Relaxed structures: amorphous SiO2/HfO2 with an oxide layer of 75% W and 25% Te

Each slab has the added oxide between SiO2 below and HfO2 above. Learned potentials melted, quenched and relaxed it. DFT then relaxed only its middle, for up to 12 steps.

A slab (Hf24O118Si24Te2W6), relaxed in r2SCAN:
174
Lattice="10.5 0 0 0 10.5 0 0 0 31" pbc="T T F"
O 4.976 3.59 5.496
O 7.311 4.863 5.547
O 5.118 6.359 5.556
O 6.064 8.851 5.608
O 5.819 0.955 5.697
O 8.28 0.032 5.829
O 8.697 2.614 5.802
O 0.345 1.408 5.875
O 3.318 1.573 5.974
Si 5.746 4.946 6.012
Si 4.845 2.131 6.248
O 3.46 8.271 6.211
Si 6.719 10.214 6.233
O 9.864 5.05 6.305
Si 5.002 7.804 6.286
Si 9.296 1.217 6.378
Si 8.514 4.124 6.36
Si 1.825 1.175 6.552
O 1.703 10.051 6.558
O 1.164 7.209 6.763
Si 2.095 8.552 7.038
Si 0.31 5.913 7.337
O 5.679 4.941 7.645
O 1.847 2.175 7.84
O 5.481 2.404 7.758
O 7.958 3.794 7.856
O 5.318 7.782 7.886
O 6.62 9.999 7.87
O 9.252 0.925 8.008
O 1.253 4.799 8.069
Si 6.4 3.652 8.329
O 9.771 6.56 8.362
O 2.117 8.838 8.636
Si 1.799 3.466 8.819
Si 5.643 9.071 8.819
O 8.858 8.914 9.037
O 4.357 10.012 9.137
Si 9.044 0.003 9.292
Si 8.954 7.353 9.463
O 3.068 3.977 9.741
O 2.328 0.768 9.785
Si 2.878 9.768 9.755
O 6.417 3.615 9.917
O 7.555 6.656 9.879
O 7.785 0.571 10.13
O 0.833 2.82 10.056
O 10.332 0.254 10.203
O 6.3 8.883 10.283
Si 1.017 1.28 10.575
O 9.622 7.265 10.968
Si 6.841 10.19 11.078
Si 3.24 4.633 11.231
O 2.694 9.256 11.306
Si 6.214 4.244 11.375
O 4.808 5.084 11.354
O 5.6 0.596 11.505
O 2.099 5.759 11.678
Te 7.982 6.869 11.925
O 7.53 5.019 11.967
O 1.278 0.849 12.129
O 6.111 3.041 12.418
O 7.673 9.686 12.374
Si 1.756 9.833 12.547
O 2.846 3.779 12.623
Si 5.591 1.584 12.773
O 0.63 8.698 12.82
O 4.064 1.598 13.206
Si 1.97 5.074 13.213
O 9.372 6.621 13.376
O 9.361 1.169 13.571
O 6.58 0.975 13.902
O 0.574 4.554 13.936
Si 10.251 7.889 13.931
W 8.208 0.029 14.041
O 2.415 10.079 14.01
O 2.745 5.959 14.286
O 9.11 8.951 14.399
Te 3.475 2.265 14.904
O 8.165 3.972 15.211
O 0.621 7.458 15.211
O 5 3.237 15.267
W 9.949 4.033 15.397
O 3.753 8.321 15.389
Si 3.227 9.817 15.382
O 4.269 0.581 15.531
O 10.428 2.439 15.726
O 7.981 0.105 15.894
Hf 2.341 6.876 16.007
O 5.932 6.025 16.22
Hf 6.443 3.926 16.586
O 2.307 10.084 16.74
O 2.303 5.083 16.804
O 10.047 4.794 17.019
O 6.315 8.907 16.977
O 2.818 2.263 17.07
O 6.998 2.048 17.207
W 5.512 7.319 17.368
W 6.958 0.263 17.464
O 3.776 7.326 17.632
O 4.982 3.94 18.007
O 7.559 4.598 18.103
O 1.002 7.556 18.117
W 2.482 0.773 18.209
O 5.322 0.381 18.301
Hf 2.817 4.01 18.327
O 0.87 0.99 18.648
O 7.973 10.406 18.809
O 6.142 6.757 18.929
Hf 9.373 4.381 18.994
O 0.966 3.788 19.302
O 3.344 2.16 19.469
O 3.643 5.434 19.495
O 3.184 10.093 19.474
O 8.925 2.608 19.571
Hf 5.721 4.779 19.744
W 0.313 7.808 19.695
O 10.037 9.383 19.673
O 9.605 6.37 19.767
Hf 5.125 1.239 20.134
O 6.099 2.909 20.388
O 7.636 4.854 20.701
O 1.775 7.843 20.771
O 7.005 0.741 21.081
O 7.258 8.239 21.079
Hf 8.469 9.886 21.158
Hf 8.041 2.62 21.297
Hf 1.07 2.971 21.266
Hf 3.268 6.162 21.346
Hf 8.235 6.644 21.406
O 1.659 0.974 21.527
Hf 2.746 9.856 21.456
O 4.893 4.993 21.637
O 9.825 3.985 21.685
O 2.054 4.557 21.68
O 4.352 0.602 21.77
O 9.471 1.065 21.796
O 4.089 7.994 21.816
O 9.757 7.971 21.772
O 3.206 2.725 23.426
O 8.457 2.721 23.425
O 3.209 6.218 23.421
O 8.456 6.223 23.421
O 3.206 9.734 23.418
O 8.455 9.733 23.417
O 0.482 2.723 23.625
O 5.732 2.72 23.615
O 0.479 6.22 23.618
O 5.73 6.216 23.622
O 0.479 9.724 23.615
O 5.729 9.719 23.618
Hf 4.613 0.97 23.907
Hf 9.863 0.973 23.91
Hf 4.614 4.466 23.912
Hf 9.865 4.469 23.913
Hf 4.619 7.968 23.908
Hf 9.866 7.973 23.905
Hf 1.95 2.721 25.012
Hf 7.197 2.717 25.008
Hf 1.951 6.22 25.004
Hf 7.201 6.217 25.006
Hf 1.95 9.725 25.002
Hf 7.202 9.721 25.004
O 0.797 0.97 25.436
O 3.239 0.973 25.381
O 6.046 0.97 25.433
O 8.488 0.969 25.382
O 0.801 4.474 25.439
O 3.241 4.471 25.384
O 6.049 4.465 25.437
O 8.489 4.472 25.381
O 0.804 7.972 25.427
O 3.243 7.973 25.374
O 6.054 7.968 25.433
O 8.493 7.974 25.374

A slab (Hf24O118Si24Te2W6), relaxed in r2SCAN:
174
Lattice="10.5 0 0 0 10.5 0 0 0 32" pbc="T T F"
O 4.485 0.013 5.445
O 4.401 7.62 5.508
O 4.502 2.638 5.991
Si 3.951 9.093 6.044
O 2.312 8.982 6.085
O 3.802 5.15 6.187
Si 5.057 1.201 6.442
O 6.688 1.162 6.607
O 2.048 3.235 6.819
Si 3.596 3.694 6.836
Si 4.222 6.594 6.788
O 0.42 6.954 7.222
Si 1.615 8.083 7.294
O 10.227 4.294 7.445
O 8.996 0.065 7.494
O 5.656 6.439 7.531
O 4.698 9.013 7.508
O 8.428 6.353 7.72
O 2.917 7.122 7.703
Si 7.608 0.792 7.923
Si 0.862 3.185 7.92
O 4.47 0.941 7.959
Si 9.959 5.845 7.961
O 0.477 1.61 8.102
O 0.916 9.347 8.095
Si 10.395 0.1 8.356
O 4.059 3.789 8.383
Si 6.963 6.134 8.423
O 6.933 4.547 8.713
Si 5.059 10.08 8.655
O 8.03 2.126 8.794
O 6.671 10.283 8.822
O 1.39 3.783 9.346
O 10.368 6.183 9.487
Si 7.572 3.429 9.698
Si 3.032 3.649 9.708
O 6.922 7.081 9.727
O 9.916 10.342 9.884
O 4.327 9.526 9.961
O 3.291 2.278 10.541
O 8.88 4.017 10.477
O 3.364 4.8 10.748
O 6.483 3.207 10.894
Si 0.451 6.635 10.908
O 2.035 7.023 11.032
O 4.756 6.851 11.184
Si 6.305 7.292 11.194
O 10.1 7.989 11.345
Si 10.228 9.635 11.3
Si 3.339 6.184 11.543
Si 4.847 9.628 11.498
O 6.245 8.847 11.641
O 1.277 9.923 11.619
O 5.08 0.698 11.693
O 0.371 5.22 11.735
Si 9.703 4.109 11.885
Si 3.889 1.776 11.963
O 7.259 6.53 12.222
O 9.993 2.552 12.299
O 9.259 10.455 12.339
Si 6.317 3.058 12.519
O 3.654 9.151 12.492
O 4.735 2.849 12.802
Si 2.326 10.035 12.826
O 2.745 1.094 12.874
O 7.452 1.946 12.916
Si 8.996 1.433 12.963
O 8.923 4.73 13.16
O 3.321 5.945 13.15
O 6.461 4.384 13.448
Si 7.573 5.538 13.444
O 2.196 3.654 14.111
O 1.596 9.495 14.17
O 1.024 6.398 14.28
O 9.349 1.308 14.557
W 2.635 5.156 14.739
O 6.974 9.074 14.677
O 7.665 6.417 14.801
O 9.705 8.377 14.838
W 1.298 7.933 15.182
O 4.214 0.339 15.329
O 2.981 7.53 15.496
W 8.066 8.104 15.533
O 4.259 4.852 15.707
W 9.597 0.725 16.29
O 1.749 5.056 16.348
O 5.708 2.542 16.382
O 0.784 0.319 16.56
W 4.642 1.052 16.805
O 8.53 9.84 16.75
O 0.747 7.787 16.886
O 9.445 5.653 16.977
O 3.429 2.655 17.114
W 4.906 4.075 17.288
O 7.449 7.682 17.279
O 9.313 2.003 17.402
O 6.394 5.031 17.423
O 5.912 0 17.506
Hf 0.717 5.799 17.895
O 3.195 0.472 18.019
Te 1.805 1.932 18.237
Hf 8.044 5.904 18.287
O 4.933 8.067 18.311
Te 3.137 8.455 18.331
O 3.833 4.761 18.57
Hf 6.822 9.181 18.801
O 5.489 2.924 18.996
O 2.207 6.882 19.034
O 0.812 4.166 19.073
O 8.271 4.194 19.401
O 9.811 6.34 19.37
O 0.797 0.71 19.518
O 8.809 9.177 19.568
O 7.655 0.895 19.747
O 2.825 2.196 19.915
O 7.329 7.157 19.968
Hf 7.102 2.769 20.231
O 2.767 9.089 20.184
O 5.668 9.716 20.244
Hf 9.5 0.354 20.528
Hf 4.087 3.879 20.495
Hf 10.007 4.479 20.636
O 4.504 6.909 20.786
Hf 9.359 7.63 20.892
Hf 2.368 0.445 21.011
O 5.903 4.476 21.109
Hf 2.544 7.124 21.248
O 9.202 2.527 21.288
O 2.918 5.135 21.538
O 0.036 9.25 21.512
Hf 6.136 6.5 21.588
O 0.538 6.575 21.558
O 6.14 1.946 21.832
O 8.73 5.58 21.807
Hf 6.472 10.385 21.887
O 0.726 3.907 22.151
O 8.425 10.435 22.195
O 0.968 1.025 22.321
O 3.714 2.867 22.282
O 6.38 8.431 22.538
O 3.477 0.199 22.594
O 8.828 7.763 22.874
O 2.887 7.903 22.988
Hf 10.242 2.502 23.243
Hf 2.462 4.209 23.372
Hf 9.953 6.035 23.593
Hf 5.17 2.45 23.673
O 5.879 6.184 23.651
Hf 9.81 9.466 23.652
O 5.999 0.415 23.814
O 1.455 5.786 23.958
Hf 2.358 0.695 24.193
O 9.548 4.119 24.24
O 9.507 0.951 24.336
Hf 7.22 7.738 24.275
O 1.606 2.623 24.366
O 7.028 2.826 24.531
O 4.24 4.247 24.468
O 1.073 9.75 24.497
O 10.486 7.661 24.745
Hf 2.077 7.819 24.749
O 8.162 9.417 24.892
O 4.074 1.437 25.017
O 8.284 6.16 24.981
O 3.194 9.551 25.449
Hf 5.114 10.002 25.431
Hf 7.796 1.076 25.451
Hf 4.881 5.96 25.491
O 5.679 8.03 25.601
Hf 7.92 4.202 25.666
O 3.127 6.691 25.993
O 6.266 4.961 26.465
O 6.354 0.383 26.621
O 8.519 2.547 26.57

A slab (Hf24O118Si24Te2W6), relaxed in r2SCAN:
174
Lattice="10.5 0 0 0 10.5 0 0 0 31" pbc="T T F"
O 0.985 2.749 5.438
O 1.237 5.369 5.564
O 4.037 5.784 5.635
O 2.121 0.061 5.811
O 10.129 0.573 5.812
O 2.299 7.861 5.789
O 9.185 4.072 6.02
Si 1.067 1.28 6.147
Si 0.334 4.105 6.135
O 6.572 4.59 6.123
Si 2.515 6.272 6.112
O 8.583 8.67 6.117
O 7.373 2.01 6.199
O 6.233 7.219 6.183
Si 5.492 5.781 6.449
Si 7.741 3.559 6.651
Si 1.964 9.177 6.686
Si 9.562 9.841 6.725
O 6.373 9.893 6.656
Si 7.108 8.425 6.816
Si 7.122 0.737 7.215
O 0.416 9.106 7.237
O 8.574 0.166 7.742
O 1.441 1.63 7.716
O 0.587 4.054 7.735
O 2.531 6.176 7.73
O 5.068 5.57 8.01
O 2.905 9.26 8.012
O 7.752 3.458 8.307
O 3.155 3.699 8.28
O 7.347 8.009 8.375
O 6.284 1.317 8.471
Si 1.657 3.068 8.452
Si 3.575 5.255 8.564
Si 6.776 2.581 9.361
Si 2.65 9.418 9.626
O 5.464 3.396 9.849
Si 7.434 8.345 9.931
O 1.395 2.849 10.014
O 2.566 0.469 10.124
O 3.934 5.474 10.146
O 1.227 8.748 10.061
O 9.012 8.353 10.222
O 3.966 8.733 10.269
O 6.556 9.641 10.499
O 6.346 7.318 10.633
O 7.433 2.019 10.757
Si 1.607 1.518 10.901
Si 5.083 4.55 10.922
Si 10.461 8.263 10.95
Si 5.368 8.594 11.067
O 0.139 0.91 11.207
O 0.239 6.718 11.278
O 6.559 4.922 11.549
O 4.18 4.119 12.202
O 9.258 4.793 12.2
Si 7.352 1.653 12.349
O 2.254 1.964 12.317
O 1.506 4.693 12.328
O 10.241 9.106 12.319
Si 0.157 5.599 12.422
Si 10.096 0.192 12.565
O 5.086 8.556 12.628
Si 7.703 4.603 12.654
O 8.545 0.64 12.766
O 3.287 6.588 12.79
O 5.899 1.005 12.931
Si 3.001 4.991 12.901
O 2.539 9.244 13.001
O 7.524 3.066 13.138
O 0.556 0.655 13.794
Si 1.799 1.692 13.844
W 3.557 8.155 13.823
O 7.511 5.635 13.906
O 0.241 6.312 13.876
O 3.176 4.611 14.468
O 3.275 1.377 14.571
Te 5.092 0.811 14.698
O 1.212 2.915 14.737
O 5.252 6.978 14.748
O 4.532 9.554 14.918
O 2.385 7.564 15.132
W 6.914 6.766 15.24
O 7.472 8.468 15.193
O 0.022 8.769 15.199
W 0.415 7.067 15.594
O 5.844 3.482 15.886
O 9.124 6.725 15.903
Te 2.296 3.968 16.001
O 1.058 5.301 16.261
O 8.613 0.365 16.389
Hf 9.003 8.848 16.711
O 3.942 5.353 16.842
O 6.649 5.907 16.803
W 5.356 4.381 17.284
O 0.38 7.626 17.473
O 10.43 2.243 17.86
O 7.522 8.38 17.864
W 9.07 1.11 17.974
O 4.264 3.031 17.952
O 7.666 2.273 18.057
O 10.052 9.894 18.261
O 6.087 4.549 19.11
Hf 0.492 8.249 19.445
O 8.053 10.452 19.518
O 2.029 4.316 19.576
O 2.227 7.073 19.58
O 2.064 1.805 19.699
O 9.165 4.355 19.651
O 5.491 7.161 19.674
O 2.078 9.552 19.732
O 5.462 9.659 19.725
O 9.106 7.414 19.79
Hf 7.173 8.404 19.767
Hf 3.689 3.025 19.887
Hf 7.421 3.164 19.942
O 9.236 1.819 19.993
O 5.593 2.099 20.003
Hf 0.385 3.191 20.02
Hf 3.809 8.416 20.128
O 3.986 4.603 21.143
Hf 2.103 5.744 21.114
Hf 5.673 5.764 21.128
Hf 9.134 5.841 21.125
O 10.362 9.906 21.065
W 8.844 0.393 21.235
Hf 2.022 0.482 21.189
Hf 5.497 0.522 21.21
O 7.323 4.597 21.396
O 0.367 4.628 21.464
O 0.454 7.144 21.504
O 3.736 1.8 21.631
O 7.308 7.113 21.577
O 3.784 9.835 21.564
O 7.44 9.769 21.645
O 7.445 1.818 21.661
O 0.43 1.866 21.691
O 3.827 7.099 21.665
O 2.088 0.694 23.292
O 5.597 0.697 23.29
O 9.098 0.696 23.285
O 2.086 5.946 23.294
O 9.093 5.95 23.296
O 5.596 5.95 23.29
O 2.091 3.218 23.492
O 5.594 3.221 23.482
O 9.092 3.224 23.483
O 2.101 8.471 23.488
O 5.601 8.474 23.48
O 9.104 8.472 23.488
Hf 0.34 2.103 23.775
Hf 3.844 2.106 23.777
Hf 7.345 2.106 23.771
Hf 0.35 7.354 23.782
Hf 3.85 7.357 23.775
Hf 7.35 7.357 23.776
Hf 2.092 4.689 24.877
Hf 5.595 4.691 24.871
Hf 9.092 4.69 24.877
Hf 2.101 9.939 24.877
Hf 5.603 9.939 24.872
Hf 9.103 9.942 24.873
O 0.344 0.728 25.246
O 3.847 0.73 25.245
O 7.354 0.73 25.24
O 3.842 5.981 25.243
O 7.341 5.982 25.249
O 0.338 3.537 25.304
O 3.846 3.541 25.302
O 7.342 3.54 25.299
O 0.344 5.979 25.254
O 0.355 8.787 25.309
O 3.856 8.789 25.303
O 7.35 8.79 25.301

A slab (Hf24O118Si24Te2W6), relaxed in r2SCAN:
174
Lattice="10.5 0 0 0 10.5 0 0 0 31" pbc="T T F"
O 5.09 1.649 5.477
O 2.459 2.173 5.492
O 3.092 10.142 5.459
O 7.808 2.2 5.742
O 2.63 7.328 5.766
Si 3.602 1.123 5.962
O 6.095 4.151 6.003
O 10.441 2.784 6.057
O 9.418 0.23 6.22
Si 6.279 2.517 6.194
O 2.141 4.635 6.15
O 0.182 6.115 6.212
Si 3.26 8.761 6.31
Si 1.507 3.139 6.389
Si 9.194 1.832 6.518
Si 1.749 6.162 6.542
O 4.846 8.746 6.533
O 8.343 5.433 6.649
O 9.32 8.074 6.777
O 6.265 6.781 6.949
Si 6.777 5.261 6.994
Si 9.443 6.507 7.148
O 7.219 9.412 7.072
Si 8.832 9.543 7.173
Si 6.088 8.315 7.439
O 3.617 1.126 7.593
O 6.202 2.205 7.793
O 2.619 8.9 7.787
O 1.699 2.822 7.984
O 8.988 1.961 8.143
O 1.749 6.509 8.15
O 6.53 4.688 8.494
Si 3.077 2.262 8.62
O 4.138 3.494 8.72
O 9.324 9.931 8.671
O 9.465 6.393 8.78
Si 5.746 3.326 8.871
Si 2.61 7.685 8.862
O 5.972 8.357 9.072
O 3.969 6.852 9.176
Si 9.197 0.893 9.334
O 2.895 1.676 10.087
Si 5.162 7.408 10.117
O 0.033 1.122 10.23
O 2.142 8.335 10.244
O 7.952 0.918 10.349
Si 9.458 5.873 10.32
O 6.078 2.888 10.371
O 10.203 4.42 10.53
O 5.589 5.992 10.737
O 8.01 5.665 10.968
O 10.21 6.932 11.35
O 5.067 8.395 11.397
Si 3.096 1.371 11.651
Si 2.261 9.019 11.696
Si 0.287 0.633 11.754
O 3.295 10.28 11.794
Si 7.839 0.579 11.927
Si 6.686 5.737 11.889
Si 5.837 2.826 11.963
O 0.773 9.631 11.972
O 7.395 9.552 12.113
O 4.292 2.311 12.224
O 1.55 1.594 12.267
Te 0.025 3.79 12.4
O 9.367 0.825 12.549
O 6.851 1.696 12.573
O 6.259 4.293 12.559
O 1.316 5.202 12.553
Si 6.14 8.607 12.629
Si 0.106 6.363 12.831
O 2.538 7.901 12.805
O 6.712 7.053 12.872
O 9.46 5.183 13.214
O 5.518 9.403 13.841
O 0.42 7.292 14.082
O 0.864 3.156 14.383
O 3.17 1.219 14.637
W 2.276 7.595 14.707
O 3.318 6.265 14.823
O 3.092 9.079 15.115
W 1.673 1.857 15.291
O 0.414 0.513 15.437
O 8.598 9.301 15.572
Hf 4.773 10.225 15.581
Te 8.919 0.575 15.967
O 5.669 1.49 16.183
O 5.93 8.945 16.503
O 1.695 7.711 16.66
O 1.969 2.451 16.919
O 1.084 5.095 16.901
O 9.46 6.895 16.926
Hf 7.584 7.969 16.863
O 4.809 3.933 17.031
O 6.67 6.213 17.075
O 3.74 10.314 17.298
O 4.018 6.686 17.538
W 0.54 6.669 17.714
O 9.138 0.47 17.77
W 5.488 2.103 17.934
W 5.205 5.41 17.955
O 9.599 3.408 18.29
Hf 3.716 8.615 18.324
Hf 0.955 3.598 18.406
O 6.712 3.327 18.456
O 8.026 8.611 18.647
O 6.403 0.768 18.657
O 4.093 2.17 19.055
O 0.496 7.902 19.058
O 1.069 5.438 19.312
O 5.346 8.46 19.331
O 4.3 4.902 19.478
O 1.42 2.041 19.621
O 6.448 5.727 19.563
Hf 8.141 0.05 19.681
O 9.006 5.726 19.702
Hf 8.215 3.835 19.855
O 2.769 8.902 19.985
Hf 7.91 7.308 20.232
O 8.526 1.868 20.371
O 9.952 10.287 20.537
Hf 3.247 1.955 21.006
Hf 0.932 8.89 20.961
O 9.876 3.799 21.112
Hf 0.119 5.748 21.149
O 7.023 9.635 21.051
Hf 0.105 1.833 21.159
W 5.293 5.226 21.2
Hf 5.011 8.96 21.239
O 4.352 0.291 21.277
O 9.582 7.532 21.29
O 4.345 6.74 21.402
O 6.948 4.097 21.475
O 1.682 0.336 21.636
O 4.357 3.708 21.566
O 1.58 7.063 21.648
O 1.769 3.239 21.695
O 6.728 6.963 21.713
O 0.428 1.855 23.248
O 0.423 5.351 23.249
O 5.677 1.85 23.26
O 5.673 5.345 23.262
O 5.674 8.841 23.262
O 0.425 8.853 23.25
O 2.957 1.85 23.444
O 2.953 5.354 23.447
O 2.955 8.852 23.446
O 8.206 1.848 23.454
O 8.2 5.345 23.462
O 8.203 8.847 23.457
Hf 1.84 0.102 23.73
Hf 7.092 0.097 23.744
Hf 1.839 3.601 23.728
Hf 7.089 3.595 23.749
Hf 1.838 7.102 23.73
Hf 7.088 7.096 23.748
Hf 4.423 1.848 24.841
Hf 9.681 1.849 24.839
Hf 4.422 5.349 24.843
Hf 9.68 5.346 24.841
Hf 4.422 8.848 24.843
Hf 9.679 8.848 24.84
O 0.474 0.104 25.205
O 5.718 0.098 25.212
O 0.476 3.601 25.206
O 5.718 3.595 25.221
O 0.475 7.099 25.207
O 5.719 7.094 25.221
O 3.275 0.1 25.265
O 8.532 0.1 25.27
O 3.276 3.601 25.257
O 8.533 3.595 25.274
O 3.276 7.103 25.262
O 8.534 7.099 25.27

A slab (Hf24O118Si24Te2W6), relaxed in r2SCAN:
174
Lattice="10.5 0 0 0 10.5 0 0 0 31" pbc="T T F"
O 4.387 8.602 5.418
O 2.157 7.042 5.558
O 7.006 9.18 5.583
O 1.742 9.541 5.636
O 4.971 0.527 5.828
O 9.665 8.575 5.845
Si 2.89 8.423 5.993
Si 5.517 9.542 6.135
O 10.315 5.756 6.238
O 5.868 2.868 6.272
O 2.182 4.626 6.297
O 7.888 6.806 6.341
O 10.125 0.453 6.365
O 8.047 4.34 6.442
Si 8.16 8.385 6.417
Si 1.388 6 6.535
Si 0.329 9.527 6.455
O 3.144 2.26 6.581
Si 4.702 1.822 6.739
O 0.4 2.81 6.756
Si 8.85 5.644 6.906
Si 1.938 3.24 7.06
Si 7.188 3.207 7.164
Si 9.874 1.693 7.337
O 8.286 2.009 7.32
O 3.113 8.473 7.61
O 5.635 9.435 7.748
O 8.072 8.752 8.011
O 0.643 9.047 7.993
O 1.496 6.551 8.067
O 4.987 1.571 8.332
O 8.966 5.626 8.53
Si 1.843 8.073 8.534
O 1.97 3.516 8.645
O 6.578 3.609 8.634
O 10.328 1.296 8.822
Si 6.776 9.222 8.875
Si 5.485 2.683 9.42
O 7.303 0.018 9.709
O 4.128 3.335 9.974
Si 9.583 6.031 9.976
O 2.286 8.206 10.034
O 6.13 8.255 10.047
Si 2.558 2.958 10.051
O 2.014 1.411 10.231
O 0.516 5.324 10.189
Si 0.406 1.08 10.291
O 9.869 7.617 10.327
O 6.163 2.088 10.741
O 0.01 10.127 10.874
Si 6.832 0.688 11.12
O 8.605 5.418 11.126
O 10.159 2.202 11.204
O 2.047 3.665 11.406
Si 10.307 8.66 11.526
Si 1.325 5.079 11.57
Si 2.567 7.75 11.558
Si 5.626 8.57 11.586
O 2.51 6.159 11.771
O 5.801 10.165 11.82
O 4.069 8.228 11.902
O 8.016 1.011 12.151
O 1.228 8.337 12.288
Si 9.206 2.03 12.494
Si 9.086 5.039 12.641
O 6.58 7.781 12.634
O 9.13 8.562 12.642
O 0.212 5.17 12.748
O 8.71 3.495 12.985
Si 7.986 7.713 13.435
O 10.104 1.246 13.618
O 8.407 6.147 13.61
O 1.394 2.968 14.624
O 7.742 8.385 14.915
O 4.238 1.562 14.998
W 0.531 1.615 15.181
O 7.241 1.9 15.258
O 1.858 0.519 15.825
O 9.461 0.135 15.904
O 2.301 8.28 15.962
O 8.151 4.168 16.251
O 9.959 2.414 16.428
O 9.308 6.698 16.427
W 3.591 1.246 16.528
W 8.231 1.401 16.544
Te 8.512 8.636 16.647
O 2.458 5.661 16.892
O 7.252 10.282 17.034
O 2.479 2.599 17.205
O 4.18 10.153 17.221
W 8.982 5.194 17.345
W 2.415 7.382 17.4
O 5.023 2.039 17.572
O 7.012 7.923 17.63
O 0.063 4.506 17.927
O 7.816 2.12 18.194
Te 5.701 3.703 18.151
Hf 2.063 4.195 18.306
O 0.882 7.567 18.333
O 4.016 7.718 18.297
Hf 5.735 9.381 18.288
O 7.711 5.503 18.558
O 4.054 4.283 18.772
O 6.305 0.232 19.661
O 6.149 3.15 19.931
O 2.267 5.735 19.866
O 1.776 0.576 19.975
O 1.648 3.118 20.018
O 9.531 0.529 20.113
O 5.774 8.326 20.078
O 9.249 8.264 20.092
O 5.784 5.848 20.244
O 9.466 5.817 20.222
Hf 7.678 1.716 20.34
O 9.482 2.91 20.297
Hf 7.629 6.813 20.395
Hf 0.589 7.066 20.44
O 2.371 8.289 20.385
Hf 4.069 7.016 20.456
W 0.501 1.614 20.69
O 4.137 0.238 21.581
Hf 5.82 9.716 21.628
Hf 2.388 4.311 21.652
Hf 5.732 4.336 21.676
Hf 9.402 4.422 21.687
Hf 9.252 9.526 21.651
Hf 2.448 9.774 21.68
O 7.601 0.292 21.838
O 0.703 5.502 21.917
O 7.621 5.46 21.878
O 3.954 5.581 21.872
O 7.508 2.952 22.045
O 0.561 0.404 22.12
O 4.076 3.111 22.105
O 7.58 8.21 22.06
O 0.469 8.295 22.089
O 4.189 8.25 22.125
O 0.635 2.908 22.17
O 2.332 4.144 23.777
O 5.834 4.141 23.776
O 9.331 4.144 23.775
O 2.339 9.39 23.772
O 5.833 9.393 23.774
O 9.34 9.395 23.771
O 2.335 1.616 23.962
O 5.83 1.616 23.967
O 9.332 1.619 23.969
O 2.333 6.865 23.973
O 5.837 6.863 23.964
O 9.329 6.867 23.97
Hf 0.583 2.734 24.255
Hf 4.082 2.735 24.257
Hf 7.581 2.733 24.258
Hf 0.582 7.981 24.255
Hf 4.086 7.981 24.256
Hf 7.582 7.983 24.255
Hf 2.335 0.146 25.354
Hf 5.832 0.148 25.358
Hf 9.334 0.146 25.356
Hf 2.33 5.395 25.362
Hf 5.833 5.397 25.359
Hf 9.328 5.396 25.361
O 0.58 4.1 25.731
O 4.08 4.103 25.732
O 7.58 4.103 25.731
O 0.587 9.35 25.726
O 4.086 9.353 25.729
O 7.587 9.356 25.723
O 0.587 1.292 25.779
O 4.08 1.296 25.785
O 7.581 1.296 25.785
O 0.576 6.542 25.785
O 4.085 6.544 25.783
O 7.579 6.548 25.79
